Relaxed structures from a DFT study of one Ag atom on free-standing monolayer 1H-MoSe2 with two neighbouring empty Se columns

They can include metastable forms and reference structures, such as a clean host or a free molecule. Learned potentials proposed many of the starting structures, and made any amorphous part.

A slab (AgMo27Se50, net moment 1 μB), relaxed in r2SCAN+rVV10:
78
Lattice="14.8664 8.5831 0 -14.8664 8.5831 0 0 0 17" pbc="T T F"
Se 4.168 4.337 6.416
Se -2.418 4.357 6.421
Se -9.08 10.04 6.436
Se 0.831 0.535 6.476
Se 0.81 4.119 6.48
Se -5.755 4.334 6.484
Se 7.495 4.336 6.498
Se 2.519 7.119 6.488
Se -7.491 7.218 6.519
Se -4.118 7.2 6.472
Se -0.784 7.174 6.462
Se 5.866 7.202 6.48
Se 9.242 7.226 6.513
Se -10.95 7.258 6.499
Se 0.882 10.021 6.48
Se 4.177 10.036 6.477
Se -5.739 10.061 6.481
Se -2.421 10.05 6.478
Se 7.518 10.066 6.484
Se 10.956 10.075 6.505
Se -4.019 12.94 6.504
Se -0.719 12.935 6.476
Se 2.479 12.938 6.482
Se 5.769 12.933 6.503
Se -2.19 15.823 6.509
Mo 0.105 2.361 8.124
Mo 4.32 2.534 8.134
Mo -2.237 2.589 8.132
Mo 2.539 5.172 8.123
Mo -7.428 5.283 8.14
Mo -4.11 5.301 8.13
Mo -0.791 5.272 8.123
Mo 5.814 5.295 8.131
Mo -2.441 8.134 8.129
Mo 0.864 8.107 8.125
Mo 4.184 8.124 8.129
Mo -5.766 8.16 8.136
Mo 7.532 8.16 8.137
Mo -7.409 10.977 8.136
Mo -4.067 11.01 8.139
Mo -0.759 10.986 8.141
Mo 2.524 10.981 8.14
Mo 5.823 10.999 8.139
Mo 9.181 11.015 8.137
Mo -5.686 13.88 8.142
Mo -12.718 7.727 8.193
Mo -9.197 8.203 8.152
Mo 10.951 8.17 8.158
Mo -2.323 13.886 8.166
Mo 0.87 13.877 8.163
Mo 4.087 13.899 8.162
Mo -0.398 16.317 8.207
Se 0.809 4.136 9.762
Se -5.747 4.336 9.787
Se 4.159 4.343 9.842
Se 7.486 4.336 9.774
Se -2.41 4.364 9.834
Se 2.516 7.113 9.76
Se -10.9 7.248 9.848
Se -7.475 7.217 9.765
Se -4.112 7.197 9.789
Se -0.782 7.17 9.785
Se 5.859 7.199 9.784
Se 9.221 7.223 9.777
Se -2.426 10.034 9.793
Se 0.882 9.997 9.787
Se 4.182 10.021 9.795
Se -9.078 10.056 9.843
Se -5.741 10.058 9.792
Se 7.519 10.064 9.791
Se 10.953 10.093 9.779
Se -4.041 12.925 9.793
Se -0.744 12.895 9.843
Se 2.505 12.901 9.834
Se 5.789 12.921 9.79
Se 0.877 0.673 9.891
Se -2.247 15.812 9.855
Ag 0.865 15.242 10.585

A slab (Mo27Se50), relaxed in r2SCAN+rVV10:
77
Lattice="14.8664 8.5831 0 -14.8664 8.5831 0 0 0 17" pbc="T T F"
Se 2.133 1.23 6.82
Se -5.777 4.287 6.849
Se 12.732 7.35 6.8
Se 0.825 10.018 6.849
Se 10.911 10.023 6.847
Se -0.73 13.019 6.847
Se 0.758 4.105 6.863
Se -2.43 4.164 6.859
Se 4.078 4.209 6.858
Se 7.45 4.3 6.854
Se -4.129 7.139 6.851
Se -0.83 7.116 6.852
Se 2.464 7.097 6.853
Se 5.799 7.138 6.857
Se -10.932 7.185 6.863
Se -7.488 7.168 6.853
Se 9.204 7.195 6.865
Se -9.182 10.009 6.858
Se -5.784 10.035 6.857
Se -2.454 10.048 6.85
Se 4.12 10.019 6.851
Se 7.476 10.016 6.85
Se 5.748 12.889 6.852
Se -4.033 12.955 6.865
Se 2.392 12.977 6.859
Mo -2.244 2.248 8.5
Mo 0.524 2.158 8.5
Mo 3.973 2.293 8.5
Mo -7.451 5.248 8.5
Mo -4.112 5.208 8.5
Mo -0.827 5.172 8.5
Mo 2.436 5.157 8.5
Mo 5.764 5.211 8.5
Mo 9.141 5.277 8.5
Mo -12.735 7.957 8.5
Mo -9.182 8.112 8.5
Mo -5.798 8.108 8.499
Mo -2.471 8.111 8.5
Mo 0.82 8.088 8.5
Mo 4.124 8.09 8.5
Mo 7.489 8.108 8.5
Mo 10.937 8.158 8.5
Mo 14.237 8.219 8.5
Mo -7.471 10.968 8.499
Mo -4.1 11.013 8.5
Mo -0.793 11.029 8.5
Mo 2.455 10.999 8.5
Mo 5.789 10.969 8.5
Mo 9.155 10.963 8.5
Mo 4.066 13.863 8.5
Mo -2.332 13.974 8.5
Mo 0.825 14.097 8.5
Se 0.758 4.105 10.136
Se -2.431 4.164 10.141
Se 4.078 4.209 10.141
Se -5.777 4.287 10.15
Se 7.45 4.3 10.145
Se -4.129 7.139 10.148
Se -0.83 7.116 10.147
Se 2.464 7.097 10.146
Se 5.799 7.138 10.142
Se -10.932 7.185 10.136
Se -7.488 7.168 10.146
Se 9.204 7.195 10.134
Se -9.182 10.009 10.141
Se -5.784 10.034 10.142
Se -2.454 10.048 10.149
Se 0.825 10.018 10.15
Se 4.12 10.019 10.148
Se 7.476 10.016 10.149
Se 5.748 12.888 10.147
Se -4.033 12.955 10.134
Se 2.392 12.977 10.141
Se 2.133 1.23 10.18
Se 12.732 7.35 10.2
Se 10.911 10.023 10.153
Se -0.73 13.019 10.153
